Relaxed structures from a DFT study of these cases:
- a 3-atom Ag cluster on bare β-Mo2N(001)
- a 4-atom Ag cluster on bare β-Mo2N(001)
- a 5-atom Ag cluster on bare β-Mo2N(001)
- a 6-atom Ag cluster on bare β-Mo2N(001)

They can include metastable forms and reference structures, such as a clean host or a free molecule. Learned potentials proposed many of the starting structures, and made any amorphous part.

A slab (Ag6Mo64N32), relaxed in PBEsol with the first 48 atoms held:
102
Lattice="12.0144 0 0 0 12.0144 0 0 0 24.9" pbc="T T F"
Mo 3.004 0 2
Mo 9.011 0 2
Mo 0 3.004 2
Mo 6.007 3.004 2
Mo 3.004 6.007 2
Mo 9.011 6.007 2
Mo 0 9.011 2
Mo 6.007 9.011 2
N 4.505 1.502 2.11
N 10.513 1.502 2.11
N 1.502 4.505 2.11
N 7.509 4.505 2.11
N 4.505 7.509 2.11
N 10.513 7.509 2.11
N 1.502 10.513 2.11
N 7.509 10.513 2.11
Mo 0 0 2.221
Mo 6.007 0 2.221
Mo 3.004 3.004 2.221
Mo 9.011 3.004 2.221
Mo 0 6.007 2.221
Mo 6.007 6.007 2.221
Mo 3.004 9.011 2.221
Mo 9.011 9.011 2.221
Mo 1.502 1.502 3.975
Mo 7.509 1.502 3.975
Mo 4.505 4.505 3.975
Mo 10.513 4.505 3.975
Mo 1.502 7.509 3.975
Mo 7.509 7.509 3.975
Mo 4.505 10.513 3.975
Mo 10.513 10.513 3.975
N 3.004 0 4.085
N 9.011 0 4.085
N 0 3.004 4.085
N 6.007 3.004 4.085
N 3.004 6.007 4.085
N 9.011 6.007 4.085
N 0 9.011 4.085
N 6.007 9.011 4.085
Mo 4.505 1.502 4.196
Mo 10.513 1.502 4.196
Mo 1.502 4.505 4.196
Mo 7.509 4.505 4.196
Mo 4.505 7.509 4.196
Mo 10.513 7.509 4.196
Mo 1.502 10.513 4.196
Mo 7.509 10.513 4.196
Mo 9.011 9.011 5.98
N 10.517 10.517 6.043
Mo 5.986 0.016 6.148
N 1.5 1.5 6.06
N 7.505 1.506 6.062
N 4.512 4.512 6.061
N 10.513 4.503 6.06
Mo 0.016 5.986 6.148
N 1.506 7.505 6.062
N 7.514 7.514 6.056
N 4.503 10.513 6.06
Mo 9.032 0.03 6.242
Mo 3.006 3.006 6.154
Mo 9.01 3.009 6.16
Mo 6.024 6.024 6.168
Mo 0.03 9.032 6.242
Mo 3.009 9.01 6.16
Mo 11.999 11.999 6.171
Mo 3.001 0.011 6.259
Mo 0.011 3.001 6.259
Mo 6.007 3.004 6.267
Mo 3.005 6.007 6.267
Mo 8.986 5.984 6.26
Mo 5.984 8.986 6.26
Mo 4.498 1.511 7.945
Mo 1.511 4.498 7.945
Mo 10.518 7.524 7.944
Mo 7.524 10.519 7.944
Mo 1.513 1.513 8.03
Mo 7.532 1.473 8.049
Mo 10.484 1.483 7.992
Mo 4.476 4.476 8.032
Mo 7.542 4.516 8.012
Mo 10.519 4.504 8.047
Mo 1.473 7.532 8.049
Mo 4.516 7.541 8.012
N 9.005 9.005 7.987
Mo 1.483 10.483 7.992
Mo 4.504 10.519 8.047
Mo 7.43 7.43 8.097
Mo 10.56 10.56 8.054
N 0.038 0.038 8.3
N 5.97 0.047 8.261
N 2.994 2.994 8.335
N 9.017 2.996 8.277
N 5.938 5.938 8.273
N 0.047 5.97 8.261
N 2.996 9.017 8.277
Ag 9.209 6.09 9.921
Ag 6.091 9.21 9.921
Ag 11.759 8.965 9.976
Ag 8.964 11.758 9.976
Ag 8.91 8.909 10.42
Ag 6.873 6.873 10.869

A slab (Ag6Mo64N32), relaxed in PBEsol with the first 48 atoms held:
102
Lattice="12.0144 0 0 0 12.0144 0 0 0 24.9" pbc="T T F"
Mo 3.004 0 2
Mo 9.011 0 2
Mo 0 3.004 2
Mo 6.007 3.004 2
Mo 3.004 6.007 2
Mo 9.011 6.007 2
Mo 0 9.011 2
Mo 6.007 9.011 2
N 4.505 1.502 2.11
N 10.513 1.502 2.11
N 1.502 4.505 2.11
N 7.509 4.505 2.11
N 4.505 7.509 2.11
N 10.513 7.509 2.11
N 1.502 10.513 2.11
N 7.509 10.513 2.11
Mo 0 0 2.221
Mo 6.007 0 2.221
Mo 3.004 3.004 2.221
Mo 9.011 3.004 2.221
Mo 0 6.007 2.221
Mo 6.007 6.007 2.221
Mo 3.004 9.011 2.221
Mo 9.011 9.011 2.221
Mo 1.502 1.502 3.975
Mo 7.509 1.502 3.975
Mo 4.505 4.505 3.975
Mo 10.513 4.505 3.975
Mo 1.502 7.509 3.975
Mo 7.509 7.509 3.975
Mo 4.505 10.513 3.975
Mo 10.513 10.513 3.975
N 3.004 0 4.085
N 9.011 0 4.085
N 0 3.004 4.085
N 6.007 3.004 4.085
N 3.004 6.007 4.085
N 9.011 6.007 4.085
N 0 9.011 4.085
N 6.007 9.011 4.085
Mo 4.505 1.502 4.196
Mo 10.513 1.502 4.196
Mo 1.502 4.505 4.196
Mo 7.509 4.505 4.196
Mo 4.505 7.509 4.196
Mo 10.513 7.509 4.196
Mo 1.502 10.513 4.196
Mo 7.509 10.513 4.196
N 10.516 4.503 6.04
Mo 0.003 6.005 5.998
N 1.505 7.506 6.04
N 1.506 1.498 6.064
N 7.509 1.506 6.059
Mo 3.015 2.993 6.137
N 4.51 4.501 6.064
N 7.506 7.513 6.066
N 4.502 10.513 6.059
N 10.509 10.516 6.066
Mo 0.009 0.003 6.157
Mo 6.006 0.001 6.153
Mo 9.017 3.022 6.155
Mo 6.004 5.999 6.157
Mo 8.993 5.997 6.246
Mo 0.011 9.03 6.246
Mo 2.985 9.005 6.155
Mo 9.004 9.018 6.159
Mo 3.007 0.005 6.272
Mo 6.002 3 6.272
Mo 12.008 2.991 6.255
Mo 3.016 6.014 6.255
Mo 6.021 9.025 6.265
Mo 8.996 12.001 6.265
Mo 7.504 10.516 7.947
Mo 4.522 1.486 7.954
Mo 7.494 1.486 8.027
Mo 10.526 1.507 7.969
Mo 1.503 4.504 8.005
Mo 7.526 4.537 7.979
Mo 10.431 4.451 8.048
N 0.008 5.999 8.004
Mo 4.501 7.496 7.97
Mo 7.537 7.486 8.049
Mo 10.524 7.497 7.972
Mo 1.555 7.591 8.048
Mo 1.471 10.496 7.98
Mo 4.521 10.528 8.027
Mo 10.536 10.485 8.049
Mo 1.461 1.517 8.062
Mo 4.49 4.546 8.063
N 3.063 2.944 8.22
N 8.959 2.958 8.283
N 6.016 6.014 8.281
N 8.979 9.043 8.282
N 3.049 9.063 8.283
N 6.017 12.005 8.333
N 12.008 12.006 8.28
Ag 11.845 3.039 9.944
Ag 2.969 6.178 9.944
Ag 9.294 6.024 9.991
Ag 11.997 8.727 9.992
Ag 0.158 5.849 10.421
Ag 2.309 3.7 10.627

A slab (Ag6Mo64N32), relaxed in PBEsol with the first 48 atoms held:
102
Lattice="12.0144 0 0 0 12.0144 0 0 0 24.9" pbc="T T F"
Mo 3.004 0 2
Mo 9.011 0 2
Mo 0 3.004 2
Mo 6.007 3.004 2
Mo 3.004 6.007 2
Mo 9.011 6.007 2
Mo 0 9.011 2
Mo 6.007 9.011 2
N 4.505 1.502 2.11
N 10.513 1.502 2.11
N 1.502 4.505 2.11
N 7.509 4.505 2.11
N 4.505 7.509 2.11
N 10.513 7.509 2.11
N 1.502 10.513 2.11
N 7.509 10.513 2.11
Mo 0 0 2.221
Mo 6.007 0 2.221
Mo 3.004 3.004 2.221
Mo 9.011 3.004 2.221
Mo 0 6.007 2.221
Mo 6.007 6.007 2.221
Mo 3.004 9.011 2.221
Mo 9.011 9.011 2.221
Mo 1.502 1.502 3.975
Mo 7.509 1.502 3.975
Mo 4.505 4.505 3.975
Mo 10.513 4.505 3.975
Mo 1.502 7.509 3.975
Mo 7.509 7.509 3.975
Mo 4.505 10.513 3.975
Mo 10.513 10.513 3.975
N 3.004 0 4.085
N 9.011 0 4.085
N 0 3.004 4.085
N 6.007 3.004 4.085
N 3.004 6.007 4.085
N 9.011 6.007 4.085
N 0 9.011 4.085
N 6.007 9.011 4.085
Mo 4.505 1.502 4.196
Mo 10.513 1.502 4.196
Mo 1.502 4.505 4.196
Mo 7.509 4.505 4.196
Mo 4.505 7.509 4.196
Mo 10.513 7.509 4.196
Mo 1.502 10.513 4.196
Mo 7.509 10.513 4.196
N 1.505 1.499 6.04
N 10.515 10.51 6.04
Mo 0.002 12.012 5.997
N 7.505 1.505 6.066
N 4.502 4.505 6.06
N 10.509 4.509 6.066
N 1.506 7.505 6.064
N 7.51 7.512 6.059
Mo 3.014 9 6.135
N 4.51 10.508 6.064
Mo 0.011 3.023 6.247
Mo 2.986 2.998 6.157
Mo 9.004 3.01 6.158
Mo 0.009 6.01 6.159
Mo 6.008 6.006 6.154
Mo 9.017 9.029 6.157
Mo 6.005 12.005 6.158
Mo 8.991 12.003 6.247
Mo 3.017 0.009 6.255
Mo 6.021 3.018 6.265
Mo 3.008 6.013 6.271
Mo 8.997 5.994 6.265
Mo 6.002 9.007 6.271
Mo 12.006 8.998 6.255
Mo 7.506 4.509 7.949
Mo 4.501 1.488 7.971
Mo 7.537 1.478 8.049
Mo 10.525 1.489 7.971
Mo 1.556 1.585 8.048
Mo 1.472 4.489 7.982
Mo 4.52 4.521 8.027
Mo 10.537 4.478 8.049
Mo 4.523 7.492 7.951
Mo 7.493 7.494 8.027
Mo 10.526 7.514 7.971
Mo 1.504 10.511 8.003
Mo 7.525 10.542 7.981
Mo 10.429 10.459 8.048
N 0.009 12.006 8.002
Mo 1.461 7.524 8.062
Mo 4.491 10.554 8.062
N 3.064 8.95 8.218
N 6.016 0.007 8.281
N 8.979 3.035 8.282
N 3.05 3.056 8.284
N 6.016 5.998 8.335
N 12.008 5.998 8.281
N 8.959 8.965 8.284
Ag 2.965 0.167 9.944
Ag 11.847 9.049 9.943
Ag 9.293 0.018 9.991
Ag 11.997 2.721 9.991
Ag 0.155 11.86 10.417
Ag 2.315 9.699 10.62

A slab (Ag6Mo64N32), relaxed in PBEsol with the first 48 atoms held:
102
Lattice="12.0144 0 0 0 12.0144 0 0 0 24.9" pbc="T T F"
Mo 3.004 0 2
Mo 9.011 0 2
Mo 0 3.004 2
Mo 6.007 3.004 2
Mo 3.004 6.007 2
Mo 9.011 6.007 2
Mo 0 9.011 2
Mo 6.007 9.011 2
N 4.505 1.502 2.11
N 10.513 1.502 2.11
N 1.502 4.505 2.11
N 7.509 4.505 2.11
N 4.505 7.509 2.11
N 10.513 7.509 2.11
N 1.502 10.513 2.11
N 7.509 10.513 2.11
Mo 0 0 2.221
Mo 6.007 0 2.221
Mo 3.004 3.004 2.221
Mo 9.011 3.004 2.221
Mo 0 6.007 2.221
Mo 6.007 6.007 2.221
Mo 3.004 9.011 2.221
Mo 9.011 9.011 2.221
Mo 1.502 1.502 3.975
Mo 7.509 1.502 3.975
Mo 4.505 4.505 3.975
Mo 10.513 4.505 3.975
Mo 1.502 7.509 3.975
Mo 7.509 7.509 3.975
Mo 4.505 10.513 3.975
Mo 10.513 10.513 3.975
N 3.004 0 4.085
N 9.011 0 4.085
N 0 3.004 4.085
N 6.007 3.004 4.085
N 3.004 6.007 4.085
N 9.011 6.007 4.085
N 0 9.011 4.085
N 6.007 9.011 4.085
Mo 4.505 1.502 4.196
Mo 10.513 1.502 4.196
Mo 1.502 4.505 4.196
Mo 7.509 4.505 4.196
Mo 4.505 7.509 4.196
Mo 10.513 7.509 4.196
Mo 1.502 10.513 4.196
Mo 7.509 10.513 4.196
Mo 0.009 6.003 6.009
Mo 9.002 9.024 6.024
N 10.514 10.523 6.048
N 1.505 1.498 6.072
N 7.507 1.51 6.064
N 4.512 4.503 6.062
N 10.514 4.503 6.051
N 1.508 7.511 6.055
N 7.5 7.516 6.052
N 4.501 10.513 6.065
Mo 6.005 0.002 6.156
Mo 3.007 2.992 6.154
Mo 9.025 3.015 6.175
Mo 6.023 6.02 6.178
Mo 8.99 5.994 6.248
Mo 2.988 8.997 6.18
Mo 12.008 12.004 6.172
Mo 3.02 0.011 6.271
Mo 9.006 0 6.266
Mo 5.991 2.989 6.275
Mo 12.004 2.989 6.259
Mo 3.011 6.008 6.263
Mo 0.017 9.029 6.257
Mo 6.003 9.012 6.268
Mo 4.508 7.505 7.944
Mo 10.511 7.511 7.916
Mo 4.508 1.498 7.952
Mo 7.501 1.47 8.033
Mo 10.537 1.521 7.983
Mo 1.49 4.518 7.975
Mo 4.481 4.509 8.031
Mo 7.537 4.542 7.987
N 12.007 6.004 8.021
N 8.989 9.022 8.046
Mo 1.475 10.479 7.992
Mo 4.516 10.514 8.035
Mo 7.52 10.508 7.962
Mo 1.488 1.525 8.055
Mo 10.431 4.455 8.063
Mo 7.481 7.444 8.061
Mo 1.545 7.557 8.062
Mo 10.56 10.536 8.055
N 0.016 0.008 8.299
N 3.032 2.99 8.3
N 8.959 2.955 8.305
N 5.967 5.99 8.326
N 3.045 9.021 8.329
N 5.997 12.011 8.325
Ag -0.001 3.161 9.951
Ag 9.14 6.096 9.983
Ag 11.925 8.884 9.971
Ag 9.011 9.002 10.347
Ag 0.153 5.929 10.363
Ag 10.578 7.456 11.877

A slab (Ag6Mo64N32, net moment 0.6 μB), relaxed in r2SCAN+rVV10 with the first 48 atoms held:
102
Lattice="12.0144 0 0 0 12.0144 0 0 0 24.9" pbc="T T F"
Mo 3.004 0 2
Mo 9.011 0 2
Mo 0 3.004 2
Mo 6.007 3.004 2
Mo 3.004 6.007 2
Mo 9.011 6.007 2
Mo 0 9.011 2
Mo 6.007 9.011 2
N 4.505 1.502 2.11
N 10.513 1.502 2.11
N 1.502 4.505 2.11
N 7.509 4.505 2.11
N 4.505 7.509 2.11
N 10.513 7.509 2.11
N 1.502 10.513 2.11
N 7.509 10.513 2.11
Mo 0 0 2.221
Mo 6.007 0 2.221
Mo 3.004 3.004 2.221
Mo 9.011 3.004 2.221
Mo 0 6.007 2.221
Mo 6.007 6.007 2.221
Mo 3.004 9.011 2.221
Mo 9.011 9.011 2.221
Mo 1.502 1.502 3.975
Mo 7.509 1.502 3.975
Mo 4.505 4.505 3.975
Mo 10.513 4.505 3.975
Mo 1.502 7.509 3.975
Mo 7.509 7.509 3.975
Mo 4.505 10.513 3.975
Mo 10.513 10.513 3.975
N 3.004 0 4.085
N 9.011 0 4.085
N 0 3.004 4.085
N 6.007 3.004 4.085
N 3.004 6.007 4.085
N 9.011 6.007 4.085
N 0 9.011 4.085
N 6.007 9.011 4.085
Mo 4.505 1.502 4.196
Mo 10.513 1.502 4.196
Mo 1.502 4.505 4.196
Mo 7.509 4.505 4.196
Mo 4.505 7.509 4.196
Mo 10.513 7.509 4.196
Mo 1.502 10.513 4.196
Mo 7.509 10.513 4.196
Mo 0.001 6.003 5.992
N 1.506 1.497 6.076
N 7.512 1.507 6.078
Mo 3.016 2.989 6.144
N 4.507 4.498 6.076
N 10.52 4.505 6.059
N 1.499 7.498 6.06
N 7.503 7.51 6.082
N 4.498 10.506 6.079
N 10.508 10.514 6.081
Mo 0.011 0.005 6.173
Mo 6.007 -0.001 6.174
Mo 9.022 3.027 6.182
Mo 6 5.996 6.173
Mo 2.979 8.998 6.181
Mo 9.004 9.017 6.18
Mo 3.009 0.004 6.303
Mo 6 2.997 6.304
Mo 12.002 2.988 6.29
Mo 3.015 6.016 6.289
Mo 8.989 5.993 6.279
Mo 0.01 9.029 6.279
Mo 6.02 9.024 6.298
Mo 8.995 11.998 6.298
Mo 4.521 1.485 7.975
Mo 10.53 1.505 7.996
Mo 1.499 4.509 8.019
Mo 7.522 4.537 8.001
N 0.01 5.995 8.012
Mo 4.503 7.492 7.997
Mo 10.535 7.487 7.987
Mo 1.47 10.499 8.002
Mo 7.506 10.515 7.968
Mo 1.452 1.518 8.089
Mo 7.486 1.483 8.059
Mo 10.406 4.433 8.082
Mo 4.487 4.555 8.089
Mo 7.548 7.486 8.078
Mo 1.573 7.615 8.082
Mo 4.523 10.535 8.06
Mo 10.535 10.472 8.077
N 3.064 2.942 8.238
N 8.944 2.94 8.335
N 6.019 6.016 8.316
N 8.982 9.039 8.33
N 3.066 9.077 8.335
N 12.005 12.001 8.316
N 6.018 12.003 8.385
Ag 11.844 3.048 10.015
Ag 2.958 6.178 10.015
Ag 9.329 6.021 10.073
Ag 12.001 8.691 10.073
Ag 0.171 5.835 10.512
Ag 2.35 3.656 10.662

A slab (Ag6Mo64N32), relaxed in RPBE with the first 48 atoms held:
102
Lattice="12.0144 0 0 0 12.0144 0 0 0 24.9" pbc="T T F"
Mo 3.004 0 2
Mo 9.011 0 2
Mo 0 3.004 2
Mo 6.007 3.004 2
Mo 3.004 6.007 2
Mo 9.011 6.007 2
Mo 0 9.011 2
Mo 6.007 9.011 2
N 4.505 1.502 2.11
N 10.513 1.502 2.11
N 1.502 4.505 2.11
N 7.509 4.505 2.11
N 4.505 7.509 2.11
N 10.513 7.509 2.11
N 1.502 10.513 2.11
N 7.509 10.513 2.11
Mo 0 0 2.221
Mo 6.007 0 2.221
Mo 3.004 3.004 2.221
Mo 9.011 3.004 2.221
Mo 0 6.007 2.221
Mo 6.007 6.007 2.221
Mo 3.004 9.011 2.221
Mo 9.011 9.011 2.221
Mo 1.502 1.502 3.975
Mo 7.509 1.502 3.975
Mo 4.505 4.505 3.975
Mo 10.513 4.505 3.975
Mo 1.502 7.509 3.975
Mo 7.509 7.509 3.975
Mo 4.505 10.513 3.975
Mo 10.513 10.513 3.975
N 3.004 0 4.085
N 9.011 0 4.085
N 0 3.004 4.085
N 6.007 3.004 4.085
N 3.004 6.007 4.085
N 9.011 6.007 4.085
N 0 9.011 4.085
N 6.007 9.011 4.085
Mo 4.505 1.502 4.196
Mo 10.513 1.502 4.196
Mo 1.502 4.505 4.196
Mo 7.509 4.505 4.196
Mo 4.505 7.509 4.196
Mo 10.513 7.509 4.196
Mo 1.502 10.513 4.196
Mo 7.509 10.513 4.196
N 1.505 1.501 6.131
N 7.511 1.507 6.126
N 4.507 4.502 6.131
N 10.516 4.504 6.103
Mo 0.005 6.002 6.135
N 1.503 7.506 6.103
N 7.508 7.512 6.13
N 4.5 10.511 6.126
N 10.51 10.514 6.13
Mo 0.005 0.002 6.243
Mo 6.007 0 6.241
Mo 9.023 3.024 6.246
Mo 6.005 6.002 6.244
Mo 2.983 8.999 6.246
Mo 0 2.998 6.348
Mo 3.006 3.001 6.26
Mo 3.009 6.007 6.348
Mo 9.003 6.006 6.335
Mo 0.001 9.019 6.335
Mo 6.018 9.025 6.346
Mo 9.012 9.009 6.256
Mo 8.996 12.004 6.346
Mo 3.009 0.005 6.354
Mo 6.002 2.998 6.354
Mo 4.518 1.49 8.067
Mo 7.489 1.483 8.13
Mo 10.53 1.513 8.086
Mo 7.523 4.53 8.089
Mo 4.495 7.492 8.085
Mo 10.522 7.5 8.121
Mo 1.477 10.499 8.089
Mo 4.524 10.533 8.13
Mo 7.505 10.517 8.062
Mo 10.532 10.492 8.15
Mo 1.465 1.517 8.162
Mo 1.517 4.492 8.157
Mo 4.491 4.543 8.162
Mo 10.44 4.458 8.16
N 0.016 5.992 8.181
Mo 7.53 7.489 8.15
Mo 1.549 7.582 8.16
N 3.058 2.949 8.413
N 8.957 2.957 8.421
N 6.015 6.012 8.42
N 8.978 9.044 8.434
N 3.051 9.065 8.421
N 12.009 12.007 8.42
N 6.014 12.008 8.493
Ag 11.834 3.024 10.198
Ag 2.983 6.187 10.198
Ag 9.243 5.993 10.251
Ag 0.015 8.779 10.251
Ag 0.099 5.908 10.819
Ag 2.127 3.879 11.399

A slab (Ag6Mo64N32, net moment 0.1 μB), relaxed in r2SCAN+rVV10 with the first 48 atoms held:
102
Lattice="12.0144 0 0 0 12.0144 0 0 0 24.9" pbc="T T F"
Mo 3.004 0 2
Mo 9.011 0 2
Mo 0 3.004 2
Mo 6.007 3.004 2
Mo 3.004 6.007 2
Mo 9.011 6.007 2
Mo 0 9.011 2
Mo 6.007 9.011 2
N 4.505 1.502 2.11
N 10.513 1.502 2.11
N 1.502 4.505 2.11
N 7.509 4.505 2.11
N 4.505 7.509 2.11
N 10.513 7.509 2.11
N 1.502 10.513 2.11
N 7.509 10.513 2.11
Mo 0 0 2.221
Mo 6.007 0 2.221
Mo 3.004 3.004 2.221
Mo 9.011 3.004 2.221
Mo 0 6.007 2.221
Mo 6.007 6.007 2.221
Mo 3.004 9.011 2.221
Mo 9.011 9.011 2.221
Mo 1.502 1.502 3.975
Mo 7.509 1.502 3.975
Mo 4.505 4.505 3.975
Mo 10.513 4.505 3.975
Mo 1.502 7.509 3.975
Mo 7.509 7.509 3.975
Mo 4.505 10.513 3.975
Mo 10.513 10.513 3.975
N 3.004 0 4.085
N 9.011 0 4.085
N 0 3.004 4.085
N 6.007 3.004 4.085
N 3.004 6.007 4.085
N 9.011 6.007 4.085
N 0 9.011 4.085
N 6.007 9.011 4.085
Mo 4.505 1.502 4.196
Mo 10.513 1.502 4.196
Mo 1.502 4.505 4.196
Mo 7.509 4.505 4.196
Mo 4.505 7.509 4.196
Mo 10.513 7.509 4.196
Mo 1.502 10.513 4.196
Mo 7.509 10.513 4.196
Mo 0.01 6 5.995
Mo 9.001 9.025 6.005
N 1.5 1.493 6.088
N 7.51 1.513 6.083
N 4.517 4.506 6.081
N 10.518 4.506 6.067
N 1.502 7.505 6.072
N 7.503 7.519 6.069
N 4.495 10.507 6.084
N 10.508 10.518 6.062
Mo 6.006 0 6.18
Mo 3.006 2.993 6.174
Mo 9.031 3.021 6.201
Mo 6.029 6.024 6.206
Mo 2.981 8.992 6.206
Mo 12.003 11.997 6.193
Mo 3.021 0.01 6.304
Mo 9.004 0.001 6.299
Mo 5.987 2.985 6.31
Mo 12.004 2.987 6.292
Mo 3.006 6.001 6.296
Mo 8.986 5.99 6.279
Mo 0.017 9.028 6.288
Mo 6.004 9.013 6.301
Mo 10.513 7.514 7.917
Mo 4.507 1.496 7.976
Mo 10.536 1.522 8.006
Mo 1.485 4.527 7.994
Mo 7.533 4.538 8.011
N 12.001 6.002 8.017
Mo 4.508 7.505 7.966
N 8.993 9.013 8.03
Mo 1.481 10.484 8.02
Mo 7.531 10.498 7.984
Mo 1.485 1.53 8.085
Mo 7.493 1.456 8.067
Mo 10.413 4.438 8.092
Mo 4.471 4.504 8.065
Mo 7.465 7.422 8.094
Mo 1.558 7.571 8.096
Mo 4.522 10.514 8.069
Mo 10.572 10.549 8.085
N 0.023 0.016 8.346
N 3.027 2.987 8.342
N 8.941 2.938 8.354
N 5.951 5.974 8.382
N 3.056 9.031 8.382
N 5.995 12.004 8.374
Ag 12.004 3.185 10.027
Ag 9.16 6.104 10.041
Ag 11.917 8.89 10.026
Ag 0.211 5.947 10.437
Ag 8.991 9.024 10.414
Ag 10.588 7.462 11.945

A slab (Ag6Mo64N32), relaxed in RPBE with the first 48 atoms held:
102
Lattice="12.0144 0 0 0 12.0144 0 0 0 24.9" pbc="T T F"
Mo 3.004 0 2
Mo 9.011 0 2
Mo 0 3.004 2
Mo 6.007 3.004 2
Mo 3.004 6.007 2
Mo 9.011 6.007 2
Mo 0 9.011 2
Mo 6.007 9.011 2
N 4.505 1.502 2.11
N 10.513 1.502 2.11
N 1.502 4.505 2.11
N 7.509 4.505 2.11
N 4.505 7.509 2.11
N 10.513 7.509 2.11
N 1.502 10.513 2.11
N 7.509 10.513 2.11
Mo 0 0 2.221
Mo 6.007 0 2.221
Mo 3.004 3.004 2.221
Mo 9.011 3.004 2.221
Mo 0 6.007 2.221
Mo 6.007 6.007 2.221
Mo 3.004 9.011 2.221
Mo 9.011 9.011 2.221
Mo 1.502 1.502 3.975
Mo 7.509 1.502 3.975
Mo 4.505 4.505 3.975
Mo 10.513 4.505 3.975
Mo 1.502 7.509 3.975
Mo 7.509 7.509 3.975
Mo 4.505 10.513 3.975
Mo 10.513 10.513 3.975
N 3.004 0 4.085
N 9.011 0 4.085
N 0 3.004 4.085
N 6.007 3.004 4.085
N 3.004 6.007 4.085
N 9.011 6.007 4.085
N 0 9.011 4.085
N 6.007 9.011 4.085
Mo 4.505 1.502 4.196
Mo 10.513 1.502 4.196
Mo 1.502 4.505 4.196
Mo 7.509 4.505 4.196
Mo 4.505 7.509 4.196
Mo 10.513 7.509 4.196
Mo 1.502 10.513 4.196
Mo 7.509 10.513 4.196
N 1.503 1.498 6.139
N 7.509 1.51 6.133
N 4.513 4.506 6.132
N 10.513 4.501 6.112
Mo 0.009 6.003 6.113
N 1.509 7.51 6.117
N 7.499 7.513 6.113
Mo 9.005 9.021 6.119
N 4.499 10.51 6.135
N 10.515 10.524 6.105
Mo 6.007 -0.001 6.251
Mo 3.002 2.998 6.254
Mo 9.026 3.018 6.269
Mo 12.01 2.992 6.347
Mo 6.025 6.02 6.272
Mo 9 6.002 6.333
Mo 0.006 9.018 6.34
Mo 2.985 8.995 6.273
Mo 12.005 12.002 6.262
Mo 3.018 0.009 6.356
Mo 5.993 2.99 6.361
Mo 3.005 6.001 6.353
Mo 6.005 9.014 6.356
Mo 9.002 12.013 6.351
Mo 10.512 7.515 8.033
Mo 4.509 1.496 8.071
Mo 7.495 1.469 8.14
Mo 10.536 1.522 8.097
Mo 1.486 4.515 8.108
Mo 4.485 4.505 8.139
Mo 7.535 4.54 8.105
Mo 4.507 7.505 8.063
Mo 1.479 10.482 8.107
Mo 4.516 10.518 8.143
Mo 7.521 10.508 8.086
Mo 1.489 1.526 8.161
Mo 10.44 4.46 8.169
N 12.003 6.006 8.166
Mo 7.494 7.441 8.167
Mo 1.532 7.564 8.17
N 8.994 9.017 8.181
Mo 10.559 10.525 8.156
N 0.015 0.007 8.438
N 8.957 2.955 8.446
N 3.032 2.989 8.456
N 5.966 5.991 8.476
N 3.047 9.023 8.476
N 5.996 12.01 8.485
Ag 11.99 3.157 10.231
Ag 11.923 8.913 10.244
Ag 9.169 6.102 10.26
Ag 0.312 5.978 10.732
Ag 8.923 9.094 10.696
Ag 10.579 7.495 12.329
